Relaxed structures from a DFT study of interstitial B at the Σ7 (321)[-111] symmetric tilt grain boundary in CsCl-type NiAl

They can include metastable forms and reference structures, such as a clean host or a free molecule. Learned potentials proposed many of the starting structures, and made any amorphous part.

A periodic cell (Al102BNi102), relaxed in r2SCAN with the first 30 atoms held:
205
Lattice="8.267 -6.1864 0 6.6136 6.1864 0 0 0 26.4882" pbc="T T T"
Ni 4.889 -1.065 0.619
Ni 9.85 -1.065 0.619
Al 2.415 -1.02 0.623
Al 7.375 -1.02 0.623
Al 12.336 -1.02 0.623
Ni 6.543 5.121 0.619
Al 7.396 -4.945 1.087
Al 4.09 1.241 1.087
Al 9.05 1.241 1.087
Ni 1.607 1.285 1.193
Ni 6.567 1.285 1.193
Ni 11.527 1.285 1.193
Al 2.444 1.019 24.663
Al 7.404 1.019 24.663
Al 12.364 1.019 24.663
Ni 3.351 -1.249 24.97
Al 5.839 -1.201 24.968
Ni 8.311 -1.249 24.97
Al 10.8 -1.201 24.968
Ni 13.272 -1.249 24.97
Al 7.493 4.985 24.968
Ni 8.145 -5.233 25.117
Ni 4.839 0.953 25.117
Ni 9.799 0.953 25.117
Ni 6.596 -3.211 26.038
Al 9.125 -3.242 26.006
Al 5.818 2.944 26.006
Al 10.779 2.944 26.006
Ni 3.29 2.975 26.038
Ni 8.25 2.975 26.038
Ni 6.432 -2.782 2.061
Ni 11.391 -2.781 2.067
Al 3.995 -2.743 2.135
Al 8.956 -2.743 2.131
Al 5.651 3.443 2.137
Ni 8.087 3.408 2.073
Al 0.77 -0.502 2.796
Ni 3.265 -0.472 2.774
Al 5.728 -0.501 2.792
Ni 8.224 -0.466 2.772
Al 10.688 -0.499 2.791
Ni 13.184 -0.468 2.768
Ni 8.145 -4.511 3.517
Ni 4.834 1.672 3.521
Ni 9.799 1.678 3.524
Al 12.29 1.675 3.547
Al 2.369 1.672 3.552
Al 7.33 1.674 3.554
Ni 4.888 -2.295 4.349
Al 7.346 -2.285 4.307
Ni 9.837 -2.287 4.349
Al 12.304 -2.286 4.31
Al 9.001 3.903 4.324
Ni 6.535 3.894 4.362
Ni 1.574 -0.078 5.074
Al 4.049 -0.084 5.089
Ni 6.534 -0.085 5.065
Al 9.012 -0.073 5.084
Ni 11.492 -0.075 5.06
Al 13.969 -0.079 5.07
Ni 6.526 -4.053 5.839
Al 9.006 -4.062 5.842
Ni 3.219 2.128 5.85
Al 5.692 2.11 5.84
Ni 8.178 2.133 5.859
Al 10.655 2.126 5.855
Ni 3.237 -1.854 6.627
Ni 8.209 -1.862 6.594
Al 5.716 -1.848 6.627
Al 10.682 -1.84 6.614
Ni 4.907 4.321 6.594
Al 7.378 4.348 6.644
Ni 8.129 -5.815 7.344
Al 2.368 0.359 7.348
Al 7.335 0.35 7.336
Al 12.288 0.365 7.326
Ni 4.843 0.343 7.394
Ni 9.802 0.354 7.389
Al 7.36 -3.606 8.13
Al 4.055 2.565 8.129
Ni 6.519 2.568 8.139
Al 9.011 2.573 8.141
Ni 4.878 -3.574 8.186
Ni 9.853 -3.564 8.168
Ni 6.615 -1.421 8.901
Ni 11.572 -1.423 8.879
Al 5.75 4.794 8.914
Al 4.09 -1.385 8.964
Al 9.056 -1.391 8.953
Ni 8.256 4.787 8.989
Al 8.97 -5.391 9.557
Al 5.67 0.727 9.638
Al 10.626 0.731 9.621
Ni 3.14 0.814 9.593
Ni 8.094 0.766 9.589
Ni 13.045 0.8 9.562
Ni 8.242 -3.135 10.419
Ni 4.925 3.029 10.393
Al 7.424 3.025 10.406
Ni 9.899 3.016 10.406
Al 10.709 -3.053 10.488
Al 5.75 -3.034 10.49
Ni 6.726 5.189 11.231
Al 12.406 -0.995 11.335
Al 2.568 -1.026 11.412
Al 7.478 -1.004 11.426
Al 7.384 -4.965 11.691
Ni 1.593 1.216 11.705
Al 4.085 1.216 11.726
Al 9.05 1.205 11.731
Ni 6.566 1.276 11.747
Ni 11.524 1.266 11.709
Ni 10.043 -0.956 11.925
Ni 5.099 -0.929 11.952
Al 5.783 3.346 12.72
Al 4.096 -2.951 12.762
Ni 6.634 -2.97 12.812
Al 9.078 -2.958 12.769
Ni 11.611 -2.969 12.807
Ni 8.265 3.249 12.757
B 14.141 -0.571 12.97
Al 12.477 0.971 13.85
Ni 8.336 -5.104 13.886
Al 2.549 1.04 13.873
Al 7.515 1.024 13.868
Ni 10.016 1.022 13.869
Ni 5.035 1.105 13.869
Ni 3.345 -1.289 14.411
Ni 8.309 -1.292 14.436
Al 10.787 -1.268 14.375
Al 5.828 -1.235 14.353
Al 7.514 4.93 14.439
Ni 13.264 -1.336 14.567
Ni 6.788 -3.423 15.332
Ni 8.457 2.773 15.302
Al 9.23 -3.428 15.415
Al 5.927 2.733 15.4
Al 10.892 2.726 15.377
Ni 3.479 2.768 15.364
Ni 1.709 0.493 16.037
Al 4.198 0.494 16.044
Ni 6.664 0.472 16.022
Al 9.16 0.497 16.047
Ni 11.636 0.46 16.034
Al 14.12 0.518 16.108
Al 2.589 -1.672 16.803
Ni 5.077 -1.683 16.771
Al 7.543 -1.672 16.807
Ni 10.031 -1.671 16.811
Ni 6.73 4.507 16.813
Al 12.496 -1.684 16.878
Al 5.878 -3.896 17.581
Ni 8.346 -3.875 17.64
Al 2.574 2.288 17.598
Ni 5.043 2.279 17.634
Al 7.54 2.285 17.571
Ni 10.003 2.298 17.604
Ni 3.397 0.079 18.326
Al 5.873 0.072 18.339
Ni 8.346 0.082 18.321
Al 0.913 0.085 18.354
Al 10.827 0.086 18.352
Ni 13.302 0.092 18.361
Al 4.223 -2.116 19.11
Ni 6.701 -2.127 19.119
Al 9.182 -2.107 19.13
Ni 11.655 -2.128 19.143
Al 5.877 4.07 19.129
Ni 8.352 4.061 19.106
Al 7.506 -4.333 19.904
Ni 9.975 -4.316 19.877
Al 4.199 1.844 19.899
Al 9.161 1.849 19.884
Ni 6.671 1.86 19.863
Ni 11.632 1.867 19.869
Al 2.592 -0.357 20.598
Al 7.552 -0.354 20.599
Al 12.51 -0.353 20.615
Ni 5.087 -0.349 20.647
Ni 10.046 -0.341 20.659
Ni 6.74 5.845 20.657
Al 5.868 -2.563 21.402
Al 10.827 -2.561 21.414
Ni 5.043 3.583 21.446
Al 7.523 3.623 21.396
Ni 10.003 3.585 21.436
Ni 8.349 -2.598 21.454
Ni 6.614 -4.761 22.175
Al 9.132 -4.795 22.229
Ni 3.304 1.422 22.169
Al 5.826 1.39 22.222
Ni 8.266 1.426 22.161
Al 10.787 1.396 22.223
Ni 1.838 -0.786 22.846
Ni 6.797 -0.784 22.846
Ni 11.758 -0.779 22.854
Al 4.258 -0.732 22.878
Al 9.219 -0.725 22.884
Al 5.913 5.455 22.883
Al 7.479 -3.128 23.738
Ni 4.995 -3.029 23.663
Ni 9.954 -3.03 23.667
Al 4.174 3.058 23.734
Al 9.133 3.059 23.732
Ni 6.649 3.157 23.659

A periodic cell (Al102BNi102), relaxed in r2SCAN with the first 30 atoms held:
205
Lattice="8.267 -6.1864 0 6.6136 6.1864 0 0 0 26.4882" pbc="T T T"
Ni 4.889 -1.065 0.619
Ni 9.85 -1.065 0.619
Al 2.415 -1.02 0.623
Al 7.375 -1.02 0.623
Al 12.336 -1.02 0.623
Ni 6.543 5.121 0.619
Al 7.396 -4.945 1.087
Al 4.09 1.241 1.087
Al 9.05 1.241 1.087
Ni 1.607 1.285 1.193
Ni 6.567 1.285 1.193
Ni 11.527 1.285 1.193
Al 2.444 1.019 24.663
Al 7.404 1.019 24.663
Al 12.364 1.019 24.663
Ni 3.351 -1.249 24.97
Al 5.839 -1.201 24.968
Ni 8.311 -1.249 24.97
Al 10.8 -1.201 24.968
Ni 13.272 -1.249 24.97
Al 7.493 4.985 24.968
Ni 8.145 -5.233 25.117
Ni 4.839 0.953 25.117
Ni 9.799 0.953 25.117
Ni 6.596 -3.211 26.038
Al 9.125 -3.242 26.006
Al 5.818 2.944 26.006
Al 10.779 2.944 26.006
Ni 3.29 2.975 26.038
Ni 8.25 2.975 26.038
Ni 6.426 -2.783 2.051
Ni 11.394 -2.783 2.071
Al 3.992 -2.746 2.125
Al 8.958 -2.748 2.125
Al 5.653 3.438 2.138
Ni 8.087 3.403 2.064
Al 0.771 -0.511 2.796
Ni 3.265 -0.478 2.777
Al 5.73 -0.502 2.788
Ni 8.227 -0.468 2.761
Al 10.692 -0.506 2.786
Ni 13.187 -0.477 2.769
Ni 8.145 -4.521 3.505
Al 2.375 1.661 3.547
Ni 4.842 1.666 3.527
Ni 9.804 1.672 3.512
Al 12.294 1.668 3.535
Al 7.334 1.67 3.55
Ni 4.885 -2.3 4.33
Al 7.344 -2.292 4.282
Ni 9.841 -2.3 4.336
Al 12.312 -2.297 4.316
Al 9.003 3.889 4.313
Ni 6.543 3.88 4.364
Ni 11.503 -0.081 5.049
Ni 1.587 -0.104 5.076
Al 4.063 -0.094 5.09
Ni 6.543 -0.09 5.058
Al 9.015 -0.083 5.056
Al 13.978 -0.095 5.072
Ni 6.535 -4.065 5.818
Al 9.009 -4.089 5.81
Ni 3.229 2.101 5.847
Al 10.667 2.121 5.832
Al 5.703 2.103 5.855
Ni 8.188 2.12 5.854
Ni 8.205 -1.882 6.545
Ni 3.248 -1.876 6.608
Al 5.719 -1.856 6.597
Al 10.69 -1.857 6.588
Ni 4.899 4.32 6.613
Al 7.382 4.324 6.646
Ni 8.167 -5.836 7.35
Al 7.345 0.345 7.336
Ni 9.811 0.363 7.316
Al 12.309 0.358 7.323
Al 2.392 0.322 7.355
Ni 4.86 0.323 7.41
Al 7.366 -3.628 8.104
Ni 9.845 -3.644 8.087
Al 4.072 2.537 8.132
Al 9.018 2.556 8.145
Ni 4.892 -3.572 8.154
Ni 6.543 2.565 8.173
Al 9.036 -1.434 8.805
Ni 6.587 -1.444 8.855
Ni 11.554 -1.438 8.857
Al 5.77 4.791 8.923
Al 4.09 -1.418 8.977
Ni 8.266 4.752 8.982
Al 10.644 0.777 9.531
Al 8.983 -5.427 9.593
Ni 3.152 0.742 9.627
Ni 8.123 0.711 9.616
Ni 13.086 0.815 9.578
Al 5.674 0.712 9.665
Al 10.734 -3.189 10.359
Ni 8.234 -3.138 10.382
Ni 4.974 3.043 10.405
Al 7.434 3.023 10.446
Ni 9.892 2.987 10.445
Al 5.738 -3.069 10.491
Ni 9.92 -1.062 11.026
Al 12.44 -0.988 11.171
Al 7.381 -1.018 11.316
Ni 6.704 5.189 11.386
Al 2.54 -1.005 11.473
Al 7.386 -4.969 11.734
Ni 11.478 1.177 11.736
Ni 1.569 1.266 11.736
Al 9.047 1.109 11.776
Al 4.066 1.311 11.774
Ni 6.569 1.26 11.779
Ni 5.039 -0.904 11.963
Al 9.073 -2.78 12.722
B 10.785 -0.484 12.705
Al 5.721 3.339 12.75
Al 4.099 -2.962 12.769
Ni 6.67 -2.923 12.817
Ni 11.489 -2.554 12.757
Ni 8.252 3.219 12.767
Ni 8.324 -5.056 13.876
Ni 5.042 1.05 13.888
Al 7.51 1.034 13.912
Ni 10.017 0.968 13.939
Al 12.472 1.029 13.905
Al 2.54 1.101 13.866
Al 7.466 4.991 14.281
Ni 3.335 -1.261 14.386
Al 5.827 -1.232 14.368
Ni 13.283 -1.272 14.549
Ni 8.291 -1.25 14.602
Al 10.793 -1.264 14.705
Ni 3.51 2.779 15.325
Ni 8.472 2.809 15.306
Ni 6.776 -3.375 15.361
Al 9.218 -3.404 15.397
Al 5.943 2.761 15.375
Al 10.89 2.772 15.404
Ni 1.696 0.508 16.007
Al 4.188 0.513 16.046
Ni 6.653 0.486 16.064
Al 9.151 0.538 16.127
Ni 11.652 0.546 16.131
Al 14.123 0.533 16.064
Al 2.586 -1.642 16.791
Ni 5.069 -1.648 16.803
Ni 6.744 4.535 16.773
Al 7.527 -1.656 16.882
Ni 10.002 -1.677 16.92
Al 12.512 -1.661 16.866
Al 5.888 -3.856 17.618
Ni 8.356 -3.87 17.638
Al 2.584 2.293 17.585
Ni 5.057 2.299 17.612
Al 7.541 2.316 17.573
Ni 10.009 2.333 17.632
Al 0.916 0.097 18.34
Ni 3.39 0.091 18.323
Ni 13.32 0.116 18.346
Al 5.865 0.096 18.368
Ni 8.337 0.109 18.374
Al 10.83 0.109 18.396
Al 4.221 -2.092 19.133
Ni 11.652 -2.119 19.134
Al 5.879 4.089 19.113
Ni 8.357 4.079 19.103
Ni 6.693 -2.108 19.165
Al 9.171 -2.102 19.176
Al 7.51 -4.319 19.912
Ni 9.98 -4.316 19.877
Al 4.202 1.858 19.89
Ni 6.676 1.884 19.865
Al 9.162 1.876 19.904
Ni 11.632 1.894 19.895
Al 2.59 -0.344 20.601
Al 7.548 -0.334 20.627
Al 12.511 -0.342 20.611
Ni 6.736 5.857 20.645
Ni 5.084 -0.332 20.669
Ni 10.043 -0.318 20.682
Al 10.828 -2.551 21.413
Al 5.866 -2.547 21.428
Ni 5.04 3.597 21.435
Al 7.522 3.64 21.396
Ni 8.346 -2.59 21.472
Ni 10.003 3.603 21.459
Ni 6.612 -4.753 22.178
Al 9.133 -4.79 22.229
Ni 3.305 1.432 22.166
Al 5.826 1.407 22.222
Ni 8.267 1.441 22.172
Al 10.786 1.406 22.238
Ni 1.837 -0.777 22.848
Ni 6.797 -0.764 22.862
Ni 11.76 -0.772 22.855
Al 4.258 -0.713 22.891
Al 9.22 -0.714 22.895
Al 5.913 5.462 22.88
Al 7.478 -3.127 23.744
Ni 4.991 -3.027 23.674
Ni 9.954 -3.028 23.666
Al 4.174 3.063 23.733
Al 9.13 3.064 23.74
Ni 6.649 3.163 23.659

A periodic cell (Al102BNi102), relaxed in r2SCAN with the first 30 atoms held:
205
Lattice="8.267 -6.1864 0 6.6136 6.1864 0 0 0 26.4882" pbc="T T T"
Ni 4.889 -1.065 0.619
Ni 9.85 -1.065 0.619
Al 2.415 -1.02 0.623
Al 7.375 -1.02 0.623
Al 12.336 -1.02 0.623
Ni 6.543 5.121 0.619
Al 7.396 -4.945 1.087
Al 4.09 1.241 1.087
Al 9.05 1.241 1.087
Ni 1.607 1.285 1.193
Ni 6.567 1.285 1.193
Ni 11.527 1.285 1.193
Al 2.444 1.019 24.663
Al 7.404 1.019 24.663
Al 12.364 1.019 24.663
Ni 3.351 -1.249 24.97
Al 5.839 -1.201 24.968
Ni 8.311 -1.249 24.97
Al 10.8 -1.201 24.968
Ni 13.272 -1.249 24.97
Al 7.493 4.985 24.968
Ni 8.145 -5.233 25.117
Ni 4.839 0.953 25.117
Ni 9.799 0.953 25.117
Ni 6.596 -3.211 26.038
Al 9.125 -3.242 26.006
Al 5.818 2.944 26.006
Al 10.779 2.944 26.006
Ni 3.29 2.975 26.038
Ni 8.25 2.975 26.038
Ni 6.425 -2.783 2.057
Ni 11.389 -2.783 2.07
Al 3.988 -2.745 2.126
Al 8.953 -2.747 2.131
Al 5.646 3.44 2.135
Ni 8.082 3.403 2.061
Al 0.765 -0.507 2.794
Ni 3.26 -0.471 2.774
Al 5.725 -0.501 2.789
Ni 8.222 -0.468 2.764
Al 10.687 -0.506 2.791
Ni 13.182 -0.476 2.774
Ni 8.137 -4.519 3.516
Ni 4.836 1.67 3.526
Al 7.326 1.672 3.547
Ni 9.796 1.671 3.513
Al 12.287 1.669 3.542
Al 2.366 1.667 3.55
Ni 4.869 -2.293 4.337
Al 7.335 -2.291 4.293
Al 12.301 -2.292 4.317
Al 8.991 3.894 4.307
Ni 9.832 -2.299 4.351
Ni 6.529 3.887 4.355
Ni 1.574 -0.094 5.07
Al 4.049 -0.084 5.087
Ni 6.529 -0.081 5.058
Al 9.004 -0.082 5.064
Ni 11.491 -0.08 5.059
Al 13.968 -0.09 5.086
Ni 6.523 -4.068 5.834
Al 8.996 -4.087 5.832
Ni 3.215 2.115 5.849
Ni 8.168 2.125 5.848
Al 10.652 2.119 5.831
Al 5.691 2.114 5.858
Ni 3.235 -1.874 6.596
Al 5.707 -1.851 6.594
Ni 8.193 -1.877 6.562
Al 10.675 -1.854 6.617
Ni 4.878 4.325 6.616
Al 7.361 4.327 6.63
Al 2.377 0.338 7.347
Al 7.331 0.354 7.336
Ni 9.795 0.366 7.33
Al 12.289 0.353 7.335
Ni 8.156 -5.847 7.39
Ni 4.846 0.338 7.397
Ni 4.874 -3.577 8.149
Al 7.351 -3.634 8.117
Ni 9.822 -3.637 8.129
Al 4.047 2.548 8.127
Al 9 2.562 8.133
Ni 6.54 2.58 8.194
Ni 6.575 -1.441 8.843
Al 9.024 -1.418 8.833
Al 4.073 -1.404 8.949
Ni 11.554 -1.433 8.924
Al 5.739 4.793 8.943
Ni 8.254 4.759 8.909
Al 5.655 0.706 9.65
Ni 3.132 0.765 9.619
Ni 8.1 0.753 9.609
Al 10.62 0.791 9.55
Ni 13.044 0.809 9.585
Al 8.967 -5.46 9.652
Al 10.722 -3.163 10.414
Ni 8.216 -3.134 10.38
Ni 4.939 2.996 10.362
Ni 9.853 3.025 10.413
Al 5.708 -3.068 10.469
Al 7.384 3.148 10.505
Ni 9.904 -1.01 11.043
Al 7.372 -0.996 11.283
Al 12.444 -1.045 11.308
Al 2.493 -0.986 11.415
Al 7.353 -4.964 11.724
Ni 6.551 1.274 11.748
Al 9.007 1.174 11.751
Ni 11.435 1.185 11.75
Ni 1.578 1.301 11.772
Al 4.053 1.28 11.77
Ni 5.057 -0.876 11.979
Ni 6.719 5.266 11.963
Al 4.109 -2.877 12.736
Al 9.002 -2.791 12.683
Ni 6.632 -2.903 12.756
Ni 8.26 3.241 12.818
Al 5.686 3.257 12.759
Ni 11.421 -2.896 12.994
Al 10.595 -0.614 13.29
Ni 8.331 -5.043 13.869
Al 2.544 0.96 13.881
Ni 5.039 1.04 13.909
Al 7.476 1.061 13.906
Al 12.475 1.22 13.894
Ni 9.852 1.45 13.938
Ni 13.014 -1.277 14.322
Al 5.895 -1.229 14.375
Al 7.391 4.975 14.358
Ni 3.331 -1.296 14.463
Ni 8.478 -1.193 14.589
B 11.091 -1.763 15.054
Al 9.325 -3.404 15.332
Ni 6.889 -3.319 15.32
Ni 3.538 2.631 15.405
Al 5.931 2.772 15.404
Ni 8.399 2.891 15.388
Al 10.934 2.792 15.468
Ni 11.419 0.176 15.718
Ni 1.67 0.484 16.032
Al 14.036 0.495 16.012
Al 4.217 0.433 16.087
Ni 6.671 0.484 16.075
Al 9.124 0.611 16.113
Ni 5.128 -1.684 16.838
Ni 10.033 -1.672 16.819
Ni 6.753 4.543 16.818
Al 12.539 -1.693 16.852
Al 2.607 -1.637 16.86
Al 7.579 -1.646 16.866
Al 5.914 -3.921 17.565
Ni 8.378 -3.891 17.572
Al 2.587 2.271 17.62
Ni 5.055 2.279 17.634
Al 7.537 2.319 17.619
Ni 10.012 2.347 17.671
Al 10.878 0.101 18.292
Ni 13.38 0.069 18.348
Al 0.94 0.096 18.36
Ni 3.421 0.086 18.375
Al 5.897 0.085 18.381
Ni 8.382 0.113 18.373
Ni 6.717 -2.129 19.137
Al 9.197 -2.113 19.131
Ni 11.671 -2.114 19.129
Al 5.894 4.065 19.138
Al 4.251 -2.104 19.15
Ni 8.379 4.078 19.155
Ni 11.653 1.86 19.848
Al 7.527 -4.332 19.884
Ni 9.991 -4.314 19.889
Al 4.216 1.86 19.913
Ni 6.686 1.866 19.89
Al 9.179 1.861 19.917
Al 7.568 -0.354 20.617
Al 2.609 -0.34 20.623
Ni 10.068 -0.334 20.641
Al 12.527 -0.348 20.601
Ni 5.101 -0.337 20.679
Ni 6.756 5.844 20.654
Al 5.876 -2.566 21.407
Ni 8.356 -2.601 21.444
Al 10.837 -2.553 21.409
Al 7.528 3.626 21.42
Ni 5.049 3.591 21.455
Ni 10.008 3.599 21.457
Ni 6.616 -4.759 22.161
Al 9.134 -4.79 22.232
Ni 3.311 1.433 22.187
Al 5.832 1.396 22.241
Ni 8.272 1.427 22.178
Al 10.796 1.399 22.218
Ni 1.835 -0.775 22.85
Ni 11.762 -0.774 22.848
Ni 6.805 -0.785 22.852
Al 4.264 -0.724 22.892
Al 9.228 -0.725 22.879
Al 5.915 5.466 22.886
Al 7.481 -3.13 23.735
Ni 4.996 -3.028 23.666
Ni 9.956 -3.027 23.664
Al 4.174 3.065 23.74
Al 9.135 3.058 23.74
Ni 6.648 3.161 23.669

A periodic cell (Al102BNi102), relaxed in r2SCAN with the first 30 atoms held:
205
Lattice="8.267 -6.1864 0 6.6136 6.1864 0 0 0 26.4882" pbc="T T T"
Ni 4.889 -1.065 0.619
Ni 9.85 -1.065 0.619
Al 2.415 -1.02 0.623
Al 7.375 -1.02 0.623
Al 12.336 -1.02 0.623
Ni 6.543 5.121 0.619
Al 7.396 -4.945 1.087
Al 4.09 1.241 1.087
Al 9.05 1.241 1.087
Ni 1.607 1.285 1.193
Ni 6.567 1.285 1.193
Ni 11.527 1.285 1.193
Al 2.444 1.019 24.663
Al 7.404 1.019 24.663
Al 12.364 1.019 24.663
Ni 3.351 -1.249 24.97
Al 5.839 -1.201 24.968
Ni 8.311 -1.249 24.97
Al 10.8 -1.201 24.968
Ni 13.272 -1.249 24.97
Al 7.493 4.985 24.968
Ni 8.145 -5.233 25.117
Ni 4.839 0.953 25.117
Ni 9.799 0.953 25.117
Ni 6.596 -3.211 26.038
Al 9.125 -3.242 26.006
Al 5.818 2.944 26.006
Al 10.779 2.944 26.006
Ni 3.29 2.975 26.038
Ni 8.25 2.975 26.038
Al 3.998 -2.752 2.129
Ni 6.433 -2.787 2.068
Al 8.96 -2.754 2.135
Ni 11.394 -2.789 2.068
Al 5.649 3.432 2.13
Ni 8.084 3.398 2.059
Al 0.773 -0.513 2.792
Ni 3.268 -0.48 2.77
Al 5.732 -0.513 2.792
Ni 8.228 -0.483 2.768
Al 10.693 -0.518 2.793
Ni 13.186 -0.487 2.776
Ni 8.15 -4.53 3.522
Ni 4.846 1.659 3.523
Al 7.337 1.656 3.541
Ni 9.801 1.656 3.508
Al 12.296 1.653 3.543
Al 2.377 1.656 3.553
Ni 4.886 -2.313 4.345
Al 7.354 -2.308 4.311
Al 12.315 -2.314 4.317
Ni 6.547 3.866 4.34
Al 9.005 3.877 4.301
Ni 9.853 -2.319 4.357
Ni 1.587 -0.112 5.067
Al 4.063 -0.103 5.077
Ni 6.55 -0.101 5.059
Al 9.024 -0.11 5.071
Ni 11.513 -0.118 5.063
Al 13.986 -0.113 5.083
Ni 6.539 -4.098 5.834
Al 9.015 -4.105 5.843
Al 5.711 2.092 5.847
Ni 8.193 2.094 5.832
Al 10.668 2.081 5.819
Ni 3.233 2.099 5.86
Ni 3.261 -1.906 6.581
Al 5.735 -1.878 6.604
Ni 8.219 -1.888 6.598
Al 10.698 -1.881 6.639
Ni 4.912 4.287 6.608
Al 7.383 4.298 6.612
Al 2.399 0.31 7.346
Al 7.352 0.328 7.338
Al 12.311 0.303 7.337
Ni 8.172 -5.892 7.384
Ni 4.862 0.325 7.365
Ni 9.82 0.323 7.352
Ni 4.888 -3.655 8.11
Al 7.379 -3.676 8.107
Ni 9.859 -3.656 8.142
Al 4.068 2.529 8.148
Al 9.025 2.526 8.122
Ni 6.546 2.573 8.178
Al 4.104 -1.459 8.9
Ni 6.608 -1.472 8.88
Al 9.079 -1.435 8.921
Ni 8.263 4.7 8.874
Ni 11.568 -1.445 8.976
Al 5.756 4.745 8.969
Al 0.732 0.671 9.624
Ni 3.178 0.682 9.628
Al 5.692 0.729 9.594
Al 10.628 0.735 9.591
Ni 13.074 0.729 9.585
Ni 8.122 0.766 9.597
Ni 8.276 -3.23 10.346
Al 5.769 -3.201 10.373
Al 10.756 -3.204 10.415
Ni 4.941 2.99 10.434
Ni 9.883 3.001 10.419
Al 7.402 3.054 10.5
Ni 4.982 -1.061 11.216
Al 7.442 -1.079 11.196
Al 2.461 -1.045 11.334
Ni 10.018 -1.039 11.323
Al 12.456 -1.034 11.434
Al 7.391 -4.994 11.719
Ni 1.614 1.203 11.743
Ni 11.489 1.234 11.716
Al 4.102 1.128 11.783
Ni 6.541 1.12 11.77
Al 9.018 1.132 11.778
Ni 6.718 5.216 11.882
Al 9.157 -2.937 12.645
Al 4.138 -2.838 12.73
Ni 11.605 -2.957 12.773
Ni 6.592 -2.942 12.753
Al 5.782 3.221 12.758
Ni 8.344 3.282 12.799
Ni 8.445 -0.781 13.438
Al 12.42 1.054 13.846
Ni 8.305 -5.02 13.887
Al 2.525 1.086 13.903
Ni 9.977 1.233 13.892
Ni 5.008 1.166 13.951
Al 7.447 1.282 13.951
B 7.737 -2.375 14.252
Al 10.739 -1.154 14.302
Al 5.859 -1.106 14.324
Al 7.475 5.008 14.328
Ni 13.24 -1.233 14.356
Ni 3.37 -1.204 14.52
Ni 3.428 2.893 15.33
Ni 6.681 -3.485 15.384
Al 9.26 -3.386 15.439
Al 10.844 2.844 15.401
Al 5.872 2.868 15.429
Ni 8.416 2.887 15.393
Ni 1.668 0.522 16.049
Al 9.125 0.537 16.008
Ni 11.602 0.568 16.027
Al 14.1 0.508 16.052
Al 4.159 0.588 16.09
Ni 6.608 0.606 16.108
Al 7.544 -1.633 16.737
Ni 5.094 -1.589 16.779
Al 12.505 -1.593 16.814
Ni 6.74 4.579 16.817
Al 2.59 -1.6 16.858
Ni 10.081 -1.61 16.857
Al 5.843 -3.848 17.626
Ni 8.322 -3.848 17.634
Al 2.555 2.34 17.606
Ni 9.972 2.346 17.628
Ni 5.013 2.365 17.64
Al 7.518 2.352 17.606
Ni 8.33 0.101 18.268
Ni 13.313 0.134 18.336
Al 0.903 0.134 18.37
Ni 3.381 0.141 18.358
Al 5.855 0.132 18.369
Al 10.824 0.14 18.359
Al 4.22 -2.068 19.121
Ni 6.697 -2.08 19.097
Al 9.175 -2.077 19.122
Ni 11.663 -2.085 19.116
Al 5.876 4.125 19.131
Ni 8.354 4.101 19.144
Al 7.497 -4.294 19.902
Ni 9.971 -4.288 19.897
Al 4.193 1.892 19.911
Ni 6.664 1.908 19.879
Al 9.146 1.876 19.89
Ni 11.611 1.906 19.883
Al 2.588 -0.322 20.618
Al 7.548 -0.322 20.59
Al 12.503 -0.314 20.607
Ni 5.081 -0.308 20.66
Ni 10.034 -0.312 20.657
Ni 6.734 5.881 20.668
Ni 8.35 -2.565 21.449
Al 5.867 -2.528 21.398
Al 10.824 -2.527 21.409
Ni 5.031 3.629 21.442
Ni 9.998 3.614 21.447
Al 7.515 3.654 21.413
Al 9.125 -4.769 22.234
Ni 6.604 -4.733 22.169
Al 5.82 1.42 22.224
Ni 8.257 1.447 22.163
Al 10.779 1.416 22.224
Ni 3.296 1.453 22.172
Ni 6.795 -0.759 22.848
Ni 1.836 -0.762 22.857
Ni 11.755 -0.755 22.858
Al 4.259 -0.703 22.889
Al 9.216 -0.702 22.888
Al 5.909 5.484 22.891
Al 7.475 -3.115 23.735
Ni 4.992 -3.018 23.66
Ni 9.953 -3.018 23.666
Al 4.17 3.07 23.736
Al 9.129 3.066 23.735
Ni 6.646 3.165 23.665
